Relaxed structures from a DFT study of an O vacancy near the interface of amorphous SiO2 on amorphous InGaZnO4

They can include metastable forms and reference structures, such as a clean host or a free molecule. Learned potentials proposed many of the starting structures, and made any amorphous part.

A periodic cell (Ga20In20O149Si35Zn20, charge -1, net moment 1 μB), relaxed in HSE06:
244
Lattice="11 0 0 0 11 0 0 0 26.3236" pbc="T T T"
O 6.514 4.556 0.11
O 7.484 9.884 0.188
Si 9.159 10.019 0.152
O 6.839 1.819 0.292
O 4.539 10.476 0.258
O 9.682 0.45 0.529
O 1.122 7.623 0.543
Zn 8.819 2.08 0.644
O 4.49 2.906 0.568
Ga 6.198 0.161 0.733
O 1.859 2.663 0.711
Zn 0.255 5.807 0.669
O 1.89 10.569 0.782
O 3.79 7.668 0.861
In 5.642 6.454 1.062
O 9.327 5.929 1.178
O 9.729 8.947 1.244
Zn 3.254 3.752 1.773
Ga 0.51 8.731 2.038
In 1.659 1.1 2.137
In 8.52 7.46 2.207
Zn 4.073 9.274 2.203
O 8.986 3.131 2.252
O 0.828 4.897 2.324
O 4.375 5.383 2.472
O 6.088 10.972 2.524
Ga 10.549 3.719 2.959
O 2.148 8.41 2.969
O 0.485 10.387 3.128
O 3.326 10.851 3.12
O 5.969 2.927 3.191
O 3.056 2.492 3.288
O 10.502 7.53 3.266
O 0.408 2.159 3.482
Zn 3.384 6.926 3.453
Zn 7.785 2.503 3.597
In 4.833 1.235 3.679
Ga 5.553 4.603 3.725
O 4.855 8.189 3.841
O 7.938 8.618 3.901
O 7.024 5.725 4.008
Zn 0.567 6.017 4.006
Ga 2.05 9.931 4.131
Zn 7.141 10.382 4.054
O 8.422 0.828 4.428
O 10.118 4.627 4.596
In 10.559 0.653 4.674
Zn 6.476 7.471 4.704
O 2.302 6.211 4.901
Ga 2.463 2.28 5.038
In 9.742 8.323 5.04
O 1.798 0.58 5.32
O 5.572 10.889 5.277
O 4.772 4.776 5.402
O 4.3 2.151 5.648
O 7.267 3.198 5.633
In 8.219 5.107 5.647
O 2.612 9.061 5.667
Zn 4.669 9.148 5.728
O 10.758 9.886 5.811
O 1.823 3.65 6.09
Ga 3.101 5.021 6.168
O 0.14 7.071 6.166
O 10.191 1.902 6.33
Zn 10.829 3.745 6.279
O 8.51 7.143 6.27
In 8.047 1.366 6.512
Ga 1.875 7.57 6.479
Ga 5.556 3.506 6.637
O 6.024 7.915 6.659
Ga 4.656 0.748 6.884
O 8.188 10.3 6.988
In 1.986 10.523 7.251
O 9.468 4.847 7.375
O 3.115 6.448 7.36
O 4.22 10.066 7.526
O 6.087 1.693 7.591
O 6.588 4.91 7.588
Ga 7.539 8.647 7.589
Ga 10.036 6.712 7.65
Zn 10.029 9.918 7.659
O 2.978 1.274 7.828
O 4.012 3.965 7.84
Zn 5.269 6.588 7.932
O 1.62 8.614 8.18
Zn 10.458 1.744 8.369
O 8.555 2.258 8.391
O 0.356 0.039 8.485
Ga 2.56 2.906 8.453
O 9.27 8.248 8.459
Ga 7.937 4.01 8.606
O 0.718 3.245 8.723
O 0.419 6.139 8.82
O 6.832 9.118 9.273
Ga 6.523 1.412 9.438
In 2.328 6.947 9.395
O 4.407 7.556 9.453
Ga 10.842 4.616 9.64
In 4.736 9.57 9.562
Zn 4.873 4.152 9.808
O 6.598 3.243 9.863
O 5.007 0.55 10.023
O 8.996 4.744 9.958
Zn 0.963 9.58 10.007
O 3.217 2.91 10.237
O 6.348 5.964 10.546
O 7.734 0.687 10.612
O 3.512 5.515 10.557
In 8.351 9.637 10.586
O 2.835 10.033 10.754
O 10.328 10.256 10.834
In 3.261 1.02 11.112
O 1.426 7.9 11.099
O 0.589 4.854 11.317
Ga 8.006 5.717 11.252
Ga 4.853 6.662 11.296
O 9.873 2.364 11.423
Zn 2.424 4.179 11.495
In 7.839 2.543 11.709
O 9.11 7.102 11.658
Ga 10.697 0.767 11.857
O 1.388 1.47 12.045
O 4.794 8.391 12.045
O 5.851 2.405 12.343
In 0.209 6.79 12.361
O 7.614 9.427 12.537
Zn 10.597 3.74 12.608
O 7.777 4.466 12.589
In 2.762 8.821 12.704
O 4.668 5.615 13.057
O 3.733 1.094 13.176
O 2.564 4.091 13.442
O 2.29 6.771 13.364
Zn 8.599 7.931 13.368
Ga 5.858 9.144 13.435
O 10.043 10.924 13.43
O 6.081 0.058 13.649
Zn 8.047 0.098 13.583
Si 5.276 1.477 13.567
O 10.373 5.388 13.685
O 10.471 8.281 13.718
O 1.464 9.986 13.813
In 6.121 4.17 13.877
Si 3.227 5.544 13.874
In 2.01 2.031 14.044
O 8.357 1.981 13.981
O 10.962 2.604 14.137
Si 10.927 9.757 14.192
O 6.888 7.834 14.388
O 4.246 9.178 14.498
O 5.339 2.49 14.796
Si 9.572 2.451 14.963
Si 9.871 5.365 15.218
O 6.42 5.376 15.445
O 9.194 3.93 15.535
O 3.503 5.607 15.466
O 8.79 6.554 15.461
Si 7.166 6.749 15.594
O 10.421 9.928 15.742
O 2.17 1.992 16.029
Si 4.23 9.703 16.04
O 9.865 1.469 16.208
O 0.146 5.615 16.167
O 5.502 10.673 16.268
O 2.905 10.514 16.436
O 7.997 10.78 16.582
Si 9.608 10.953 16.693
Si 3.716 5.142 17.001
O 6.807 7.416 17.022
Si 2.609 0.951 17.143
O 4.488 3.746 17.054
O 4.397 8.5 17.093
Si 6.6 0.238 17.287
O 6.411 1.836 17.51
O 2.238 5.036 17.667
Si 0.707 5.543 17.662
O 4.613 6.132 17.923
Si 5.423 7.518 17.853
O 3.899 1.421 18.018
Si 5.033 2.568 17.989
O 10.067 10.727 18.219
O 1.476 0.715 18.263
O 0.63 7.042 18.287
O 10.775 4.578 18.559
O 6.496 10.562 18.747
Si 0.1 0.652 19.058
O 10.398 2.084 19.183
O 5.868 8.08 19.315
O 5.287 3.205 19.465
O 2.635 8.111 19.643
Si 1.156 7.457 19.744
Si 10.517 3.557 19.775
Si 5.943 9.603 19.904
O 4.417 9.932 20.345
O 0.358 0.104 20.548
O 0.193 8.52 20.484
O 9.142 3.884 20.559
O 3.139 4.299 20.593
Si 4.703 3.973 20.745
O 1.232 6.147 20.667
O 0.714 3.62 20.859
Si 3.382 8.831 20.891
O 5.408 5.417 21.009
O 6.829 9.798 21.228
Si 1.762 4.763 21.268
Si 0.676 9.779 21.393
O 2.248 9.603 21.741
O 4.088 7.675 21.782
O 4.888 3.07 22.063
Si 8.808 4.053 22.123
Si 5.067 6.463 22.195
O 8.628 5.63 22.398
O 7.463 3.281 22.516
O 6.202 0.967 22.665
O 6.464 7.1 22.666
Si 6.878 10.509 22.698
O 8.896 8.194 22.791
O 10.927 9.839 22.806
O 1.901 5.022 22.859
Si 6.105 2.533 22.972
O 10.044 3.582 23.038
O 8.461 10.753 23.016
Si 8.005 6.904 23.109
O 4.383 5.655 23.442
Si 9.477 9.572 23.421
O 6.184 9.647 23.843
Si 2.946 5.21 24.077
O 5.798 2.878 24.509
Si 10.485 3.562 24.594
O 0.691 2.5 24.723
O 7.917 6.759 24.728
O 2.949 3.791 24.858
O 9.591 9.453 25.018
O 2.843 1.006 25.12
O 2.6 6.406 25.13
O 10.761 5.026 25.241
O 2.771 9.12 25.23
In 6.358 8.33 25.336
Si 2.156 2.472 25.443
O 9.092 3.175 25.389
In 8.477 5.121 25.878
Si 3.009 10.594 25.948
Si 5.853 3.067 26.125
Si 2.564 7.731 26.09

A periodic cell (Ga20In20O149Si35Zn20, charge -1, net moment 1 μB), relaxed in HSE06:
244
Lattice="11 0 0 0 11 0 0 0 26.3236" pbc="T T T"
O 6.825 4.561 0.098
Si 9.092 10.032 0.143
O 7.415 9.846 0.193
O 4.465 10.43 0.325
O 6.524 1.905 0.366
O 4.51 3.928 0.424
O 9.476 0.509 0.493
O 1.083 7.622 0.504
Ga 6.149 0.134 0.724
Zn 8.641 2.15 0.67
O 2.044 2.573 0.659
Zn 0.393 5.772 0.655
In 5.248 6.039 0.703
O 1.809 10.541 0.74
O 3.72 7.609 0.831
O 9.754 9.015 1.235
O 9.533 5.872 1.258
Zn 2.982 3.947 1.876
Ga 0.535 8.789 2.001
In 1.696 1.094 2.134
In 8.585 7.457 2.183
Zn 4.082 9.279 2.191
O 8.982 3.168 2.261
O 1.022 4.82 2.289
O 6.115 0.027 2.522
O 4.343 5.479 2.579
Ga 10.569 3.755 2.922
O 2.19 8.472 2.928
O 0.505 10.423 3.128
O 3.337 10.906 3.09
O 5.967 2.991 3.166
O 3.078 2.543 3.272
O 10.575 7.575 3.262
O 0.415 2.183 3.419
Zn 3.421 7.007 3.491
Zn 7.784 2.577 3.632
In 4.86 1.281 3.682
Ga 5.556 4.661 3.741
O 4.869 8.295 3.848
O 7.993 8.676 3.937
O 7.037 5.763 4.041
Zn 0.606 6.056 3.998
Zn 7.178 10.423 4.04
Ga 2.074 9.972 4.122
O 8.44 0.882 4.426
O 10.168 4.695 4.536
Zn 6.498 7.541 4.634
In 10.577 0.7 4.657
O 2.317 6.269 4.911
Ga 2.498 2.326 5.032
In 9.781 8.367 5.036
O 1.825 0.629 5.301
O 5.598 10.948 5.274
O 4.792 4.819 5.43
O 4.325 2.2 5.644
O 7.291 3.239 5.624
In 8.214 5.174 5.679
O 2.625 9.104 5.659
Zn 4.701 9.199 5.725
O 10.784 9.943 5.818
O 1.839 3.702 6.059
Zn 10.849 3.806 6.238
Ga 3.115 5.064 6.171
O 0.16 7.124 6.182
O 10.224 1.962 6.304
O 8.546 7.21 6.327
In 8.072 1.401 6.506
Ga 1.895 7.618 6.488
Ga 5.577 3.545 6.648
O 6.041 7.945 6.628
Ga 4.68 0.789 6.878
O 8.206 10.343 7.003
In 2 10.57 7.237
O 9.51 4.889 7.351
O 3.132 6.487 7.364
O 4.237 10.106 7.514
O 6.111 1.732 7.589
O 6.633 4.939 7.583
Ga 7.569 8.667 7.563
Ga 10.059 6.769 7.669
Zn 10.046 9.97 7.666
O 3.001 1.319 7.813
O 4.042 4.004 7.86
Zn 5.265 6.646 7.903
O 1.653 8.657 8.187
Zn 10.504 1.797 8.337
O 8.596 2.288 8.376
O 0.386 0.088 8.48
Ga 2.604 2.938 8.482
O 9.305 8.311 8.503
Ga 7.964 4.025 8.603
O 0.762 3.284 8.735
O 0.435 6.179 8.834
O 6.839 9.114 9.249
Ga 6.543 1.423 9.434
In 2.344 6.979 9.405
O 4.424 7.578 9.458
In 4.753 9.592 9.544
Ga 10.867 4.646 9.642
Zn 4.918 4.199 9.827
O 6.633 3.253 9.863
O 9.017 4.776 9.945
O 5.023 0.569 10.012
Zn 0.989 9.607 10.003
O 3.26 2.931 10.26
In 8.379 9.621 10.548
O 7.757 0.686 10.596
O 3.51 5.544 10.566
O 6.334 5.94 10.562
O 2.859 10.051 10.759
O 10.349 10.27 10.821
In 3.289 1.036 11.123
O 1.436 7.923 11.11
Ga 8.009 5.72 11.248
O 0.599 4.87 11.326
Ga 4.853 6.679 11.309
O 9.887 2.38 11.419
Zn 2.438 4.197 11.502
O 9.109 7.111 11.646
In 7.851 2.544 11.705
Ga 10.711 0.78 11.841
O 1.405 1.481 12.042
O 4.796 8.395 12.069
O 5.864 2.397 12.341
In 0.216 6.8 12.362
O 7.61 9.431 12.502
Zn 10.604 3.751 12.613
O 7.784 4.469 12.585
In 2.767 8.834 12.713
O 4.669 5.619 13.068
O 3.748 1.1 13.189
O 2.29 6.78 13.372
Zn 8.599 7.949 13.35
Ga 5.862 9.154 13.449
O 10.055 10.934 13.412
Zn 8.059 0.095 13.528
O 2.564 4.1 13.45
Si 5.293 1.481 13.576
O 6.094 0.059 13.67
O 10.357 5.401 13.682
O 10.47 8.29 13.708
O 1.467 9.992 13.826
In 6.132 4.183 13.877
Si 3.227 5.553 13.884
In 2.013 2.038 14.04
O 8.359 1.972 13.961
O 10.962 2.607 14.142
Si 10.925 9.765 14.185
O 6.915 7.862 14.402
O 4.25 9.19 14.517
O 5.362 2.501 14.799
Si 9.564 2.444 14.955
Si 9.861 5.358 15.216
O 6.417 5.402 15.438
O 9.172 3.923 15.518
O 3.496 5.62 15.477
O 8.796 6.553 15.494
Si 7.174 6.767 15.607
O 10.396 9.928 15.728
O 2.184 2.006 16.022
Si 4.223 9.706 16.062
O 9.84 1.462 16.205
O 0.15 5.569 16.157
O 5.499 10.665 16.311
O 2.897 10.522 16.458
O 7.99 10.759 16.651
Si 9.599 10.945 16.7
O 4.493 3.752 17.046
Si 3.714 5.146 17.009
O 6.796 7.429 17.033
Si 2.609 0.97 17.146
O 4.375 8.495 17.109
Si 6.593 0.232 17.335
O 6.416 1.836 17.523
O 2.236 5.03 17.68
Si 0.696 5.513 17.657
O 4.611 6.13 17.937
Si 5.411 7.523 17.865
O 3.902 1.432 18.02
Si 5.037 2.576 17.983
O 10.1 10.705 18.211
O 1.47 0.78 18.267
O 0.591 7.019 18.267
O 10.768 4.534 18.548
O 6.462 10.586 18.813
Si 0.101 0.648 19.064
O 10.34 2.05 19.221
O 5.848 8.09 19.33
O 5.285 3.218 19.456
Si 1.107 7.428 19.728
O 2.598 8.057 19.657
Si 10.5 3.534 19.779
Si 5.88 9.607 19.941
O 4.335 9.91 20.335
O 0.389 0.076 20.539
O 0.149 8.493 20.475
O 9.148 3.907 20.587
O 3.144 4.305 20.617
O 1.164 6.101 20.625
O 0.724 3.57 20.838
Si 4.705 3.955 20.751
Si 3.342 8.78 20.903
O 5.426 5.385 21.043
Si 1.737 4.744 21.245
O 6.694 9.788 21.314
Si 0.642 9.743 21.393
O 4.1 7.646 21.785
O 2.201 9.517 21.776
O 4.895 3.004 22.036
Si 8.804 3.979 22.157
Si 5.058 6.426 22.224
O 7.474 3.147 22.497
O 8.607 5.535 22.535
O 1.835 5.052 22.828
O 6.452 7.018 22.756
O 8.883 8.153 22.768
O 10.863 9.839 22.788
Si 6.784 10.439 22.813
O 6.098 0.901 22.887
Si 6.081 2.497 23
O 10.055 3.47 23.037
O 8.378 10.707 23.038
Si 8.009 6.869 23.162
O 4.33 5.609 23.443
Si 9.423 9.546 23.419
Si 2.886 5.144 24.045
O 6.171 9.511 23.954
O 5.757 3.007 24.497
Si 10.469 3.431 24.601
O 2.865 3.659 24.692
O 0.627 2.322 24.774
O 8.007 6.799 24.786
O 9.551 9.454 25.018
O 2.875 0.925 25.076
O 10.848 4.892 25.238
O 2.554 6.307 25.154
O 2.745 9.068 25.193
Si 2.134 2.368 25.375
O 9.065 3.143 25.386
In 6.345 8.167 25.465
In 8.703 5.186 25.889
Si 2.963 10.526 25.937
Si 5.851 3.288 26.089
Si 2.521 7.688 26.057

A periodic cell (Ga20In20O149Si35Zn20, charge -2), relaxed in HSE06:
244
Lattice="11 0 0 0 11 0 0 0 26.3236" pbc="T T T"
O 6.507 4.537 0.117
O 7.481 9.912 0.124
Si 9.133 10.004 0.171
O 4.573 10.513 0.199
O 6.871 1.835 0.369
O 9.697 0.405 0.628
O 4.486 2.856 0.563
O 1.114 7.63 0.579
Ga 6.238 0.15 0.694
Zn 8.866 2.052 0.667
O 1.84 2.664 0.677
Zn 0.269 5.796 0.695
O 1.91 10.607 0.757
In 5.727 6.56 1.038
O 3.76 7.741 1.049
O 9.369 5.852 1.224
O 9.642 8.884 1.251
Zn 3.254 3.757 1.739
In 1.625 1.097 2.114
In 8.339 7.386 2.136
Ga 0.37 8.673 2.081
O 9.024 3.089 2.293
Zn 4.342 9.396 2.256
O 0.863 4.897 2.365
O 4.355 5.375 2.439
O 5.974 10.839 2.487
Ga 10.557 3.749 2.993
O 1.91 8.305 3.1
O 0.434 10.413 3.094
O 3.286 10.803 3.133
O 3.049 2.465 3.246
O 5.949 2.905 3.205
Zn 3.325 6.953 3.317
O 10.344 7.47 3.272
O 0.456 2.197 3.552
Zn 7.774 2.533 3.616
In 4.792 1.225 3.677
Ga 5.512 4.603 3.693
O 4.788 8.196 3.869
O 7.869 8.608 3.943
Zn 0.554 6.076 3.987
Zn 7.11 10.37 4.044
O 6.987 5.697 4.065
Ga 1.993 9.887 4.106
O 8.384 0.818 4.408
O 10.089 4.644 4.622
In 10.526 0.644 4.651
Zn 6.408 7.457 4.672
O 2.296 6.223 4.892
Ga 2.368 2.272 4.969
In 9.667 8.305 5.03
O 1.754 0.562 5.317
O 5.549 10.897 5.263
O 4.74 4.747 5.388
O 4.23 2.137 5.639
O 7.248 3.182 5.641
In 8.184 5.113 5.682
O 2.58 9.072 5.681
Zn 4.636 9.147 5.721
O 10.702 9.871 5.786
O 1.796 3.631 6.09
Ga 3.067 5.011 6.125
O 0.11 7.084 6.181
O 10.151 1.895 6.316
Zn 10.798 3.742 6.269
O 8.488 7.158 6.368
Ga 1.864 7.549 6.439
In 8.011 1.345 6.496
Ga 5.522 3.486 6.614
O 5.985 7.901 6.644
Ga 4.611 0.747 6.869
O 8.149 10.29 7.001
In 1.955 10.512 7.234
O 9.444 4.845 7.399
O 3.088 6.42 7.354
O 4.21 10.06 7.517
O 6.051 1.681 7.578
O 6.563 4.896 7.579
Ga 7.519 8.614 7.572
Zn 10 9.916 7.634
Ga 10.024 6.734 7.676
O 3.997 3.941 7.842
O 2.953 1.242 7.862
Zn 5.223 6.573 7.891
O 1.611 8.605 8.191
Zn 10.427 1.734 8.344
O 8.518 2.241 8.384
Ga 2.532 2.893 8.428
O 0.325 0.031 8.471
O 9.27 8.278 8.521
Ga 7.918 4.003 8.596
O 0.692 3.23 8.716
O 0.396 6.135 8.842
O 6.811 9.088 9.258
Ga 6.522 1.396 9.412
In 2.319 6.933 9.38
O 4.397 7.537 9.444
In 4.728 9.558 9.537
Ga 10.826 4.599 9.639
Zn 4.842 4.117 9.774
O 6.579 3.23 9.857
O 5.014 0.533 10.03
O 8.983 4.698 9.975
Zn 0.955 9.554 9.982
O 3.189 2.894 10.227
In 8.366 9.612 10.528
O 7.738 0.668 10.587
O 3.514 5.497 10.552
O 6.371 5.968 10.558
O 2.832 10.018 10.751
O 10.34 10.232 10.845
In 3.258 1.006 11.094
O 1.433 7.88 11.103
O 0.581 4.832 11.319
Ga 8.017 5.7 11.262
Ga 4.858 6.649 11.271
O 9.873 2.336 11.433
Zn 2.419 4.166 11.49
In 7.838 2.534 11.67
O 9.14 7.068 11.667
Ga 10.706 0.742 11.859
O 4.796 8.371 12.035
O 1.394 1.447 12.053
O 5.863 2.404 12.342
In 0.224 6.77 12.37
O 7.627 9.414 12.495
Zn 10.584 3.727 12.61
O 7.801 4.441 12.595
In 2.767 8.81 12.685
O 4.678 5.598 13.055
O 3.743 1.088 13.165
Zn 8.616 7.937 13.346
O 2.572 4.079 13.44
O 2.301 6.759 13.366
Ga 5.877 9.132 13.401
O 10.057 10.907 13.442
Zn 8.062 0.091 13.543
O 6.097 0.048 13.616
Si 5.286 1.466 13.556
O 10.403 5.373 13.708
O 10.481 8.267 13.737
O 1.478 9.962 13.824
In 6.133 4.155 13.869
Si 3.239 5.531 13.87
In 2.021 2.022 14.042
O 8.367 1.963 13.991
O 10.973 2.596 14.136
Si 10.94 9.742 14.207
O 6.916 7.837 14.378
O 4.279 9.17 14.483
O 5.348 2.473 14.792
Si 9.583 2.441 14.964
Si 9.886 5.354 15.234
O 6.427 5.377 15.428
O 9.206 3.918 15.543
O 3.506 5.597 15.465
O 8.803 6.541 15.471
Si 7.181 6.746 15.584
O 10.442 9.926 15.762
O 2.171 1.992 16.033
Si 4.269 9.714 16.014
O 9.895 1.471 16.214
O 0.146 5.609 16.202
O 5.528 10.704 16.235
O 2.942 10.525 16.395
O 8.017 10.799 16.586
Si 9.627 10.961 16.704
Si 3.725 5.147 17.003
O 6.821 7.41 17.013
Si 2.631 0.941 17.131
O 4.509 3.757 17.065
O 4.435 8.529 17.087
Si 6.613 0.26 17.273
O 6.421 1.854 17.527
O 2.25 5.026 17.676
Si 0.726 5.559 17.69
Si 5.442 7.531 17.848
O 4.614 6.154 17.914
O 3.909 1.428 18.016
Si 5.039 2.58 18.009
O 1.516 0.632 18.25
O 10.072 10.758 18.239
O 0.695 7.07 18.288
O 10.788 4.639 18.625
O 6.488 10.563 18.716
Si 0.147 0.656 19.058
O 10.534 2.127 19.146
O 5.892 8.088 19.311
O 5.263 3.22 19.491
O 2.687 8.135 19.665
Si 10.554 3.572 19.811
Si 1.201 7.492 19.751
Si 5.985 9.612 19.899
O 4.472 9.944 20.385
O 0.231 8.565 20.462
O 0.385 0.139 20.562
O 9.145 3.78 20.571
O 3.138 4.336 20.637
O 1.255 6.196 20.692
Si 4.702 4.005 20.776
O 0.717 3.681 20.928
Si 3.421 8.853 20.923
O 5.418 5.448 21.019
O 6.929 9.837 21.174
Si 1.773 4.822 21.328
Si 0.7 9.806 21.403
O 4.115 7.697 21.821
O 2.274 9.632 21.75
O 4.89 3.121 22.104
Si 8.818 4.142 22.108
O 8.677 5.745 22.164
Si 5.098 6.48 22.225
O 6.362 1.093 22.484
O 7.439 3.485 22.593
Si 6.923 10.592 22.631
O 6.492 7.125 22.698
O 8.896 8.223 22.849
O 10.942 9.845 22.805
O 1.921 5.116 22.911
Si 6.144 2.596 22.976
O 8.489 10.773 23.047
O 10.026 3.702 23.07
Si 8.059 6.881 23.105
O 4.405 5.675 23.464
Si 9.5 9.589 23.46
O 6.076 9.824 23.725
Si 2.977 5.247 24.138
O 5.829 2.783 24.536
O 0.728 2.493 24.642
Si 10.534 3.58 24.605
O 8.02 6.566 24.667
O 2.976 3.796 24.855
O 9.673 9.504 25.046
O 2.859 1.008 25.081
In 5.973 8.356 25.102
O 10.879 5.003 25.274
O 2.698 6.41 25.252
O 2.82 9.101 25.276
Si 2.17 2.47 25.414
O 9.171 3.146 25.423
In 8.492 5.064 25.933
Si 3.033 10.614 25.941
Si 5.863 3.048 26.151
Si 2.59 7.754 26.203
